Relaxed structures: Hf3MoRu2

In Hf3MoRu2, every Hf atom was replaced by Sc or Zr. Each began in the structure of Hf3MoRu2, and the atoms and the lattice relaxed within its symmetry.

Hf3MoRu2 (P4/mmm), relaxed in LDA (VASP):
{"group": "P4/mmm", "cell": {"a": 3.191, "c": 9.704}, "sites": [["Hf", "1a", 0, 0, 0], ["Hf", "2g", 0, 0, 0.3293], ["Mo", "1d", 0.5, 0.5, 0.5], ["Ru", "2h", 0.5, 0.5, 0.1624]]}

Hf3MoRu2 (P4/mmm), relaxed in rMS-RPBEl (VASP):
{"group": "P4/mmm", "cell": {"a": 3.23, "c": 9.852}, "sites": [["Hf", "1a", 0, 0, 0], ["Hf", "2g", 0, 0, 0.3289], ["Mo", "1d", 0.5, 0.5, 0.5], ["Ru", "2h", 0.5, 0.5, 0.162]]}

Sc3MoRu2 (P4/mmm), unstable to distortion according to a learned potential, relaxed in PBEsol (our DFT code):
{"group": "P4/mmm", "cell": {"a": 3.15, "c": 10.002}, "sites": [["Mo", "1d", 0.5, 0.5, 0.5], ["Ru", "2h", 0.5, 0.5, 0.1613], ["Sc", "1a", 0, 0, 0], ["Sc", "2g", 0, 0, 0.3131]]}

Sc3MoRu2 (P4/mmm), unstable to distortion according to a learned potential, relaxed in LDA (VASP):
{"group": "P4/mmm", "cell": {"a": 3.127, "c": 9.871}, "sites": [["Mo", "1d", 0.5, 0.5, 0.5], ["Ru", "2h", 0.5, 0.5, 0.162], ["Sc", "1a", 0, 0, 0], ["Sc", "2g", 0, 0, 0.3149]]}

Sc3MoRu2 (P4/mmm), unstable to distortion according to a learned potential, relaxed in rMS-RPBEl (VASP):
{"group": "P4/mmm", "cell": {"a": 3.188, "c": 10.235}, "sites": [["Mo", "1d", 0.5, 0.5, 0.5], ["Ru", "2h", 0.5, 0.5, 0.1605], ["Sc", "1a", 0, 0, 0], ["Sc", "2g", 0, 0, 0.3112]]}

Sc3MoRu2 (P4/mmm), unstable to distortion according to a learned potential, relaxed in HSE06 (our DFT code):
{"group": "P4/mmm", "cell": {"a": 3.156, "c": 10.287}, "sites": [["Mo", "1d", 0.5, 0.5, 0.5], ["Ru", "2h", 0.5, 0.5, 0.1577], ["Sc", "1a", 0, 0, 0], ["Sc", "2g", 0, 0, 0.3044]]}

Zr3MoRu2 (P4/mmm), relaxed in PBEsol (our DFT code):
{"group": "P4/mmm", "cell": {"a": 3.243, "c": 9.84}, "sites": [["Mo", "1d", 0.5, 0.5, 0.5], ["Ru", "2h", 0.5, 0.5, 0.1622], ["Zr", "1a", 0, 0, 0], ["Zr", "2g", 0, 0, 0.3301]]}

Zr3MoRu2 (P4/mmm), relaxed in LDA (VASP):
{"group": "P4/mmm", "cell": {"a": 3.223, "c": 9.773}, "sites": [["Mo", "1d", 0.5, 0.5, 0.5], ["Ru", "2h", 0.5, 0.5, 0.1623], ["Zr", "1a", 0, 0, 0], ["Zr", "2g", 0, 0, 0.3303]]}

Zr3MoRu2 (P4/mmm), relaxed in rMS-RPBEl (VASP):
{"group": "P4/mmm", "cell": {"a": 3.269, "c": 9.939}, "sites": [["Mo", "1d", 0.5, 0.5, 0.5], ["Ru", "2h", 0.5, 0.5, 0.162], ["Zr", "1a", 0, 0, 0], ["Zr", "2g", 0, 0, 0.33]]}

Zr3MoRu2 (P4/mmm), relaxed in HSE06 (our DFT code):
{"group": "P4/mmm", "cell": {"a": 3.257, "c": 9.907}, "sites": [["Mo", "1d", 0.5, 0.5, 0.5], ["Ru", "2h", 0.5, 0.5, 0.1613], ["Zr", "1a", 0, 0, 0], ["Zr", "2g", 0, 0, 0.3307]]}
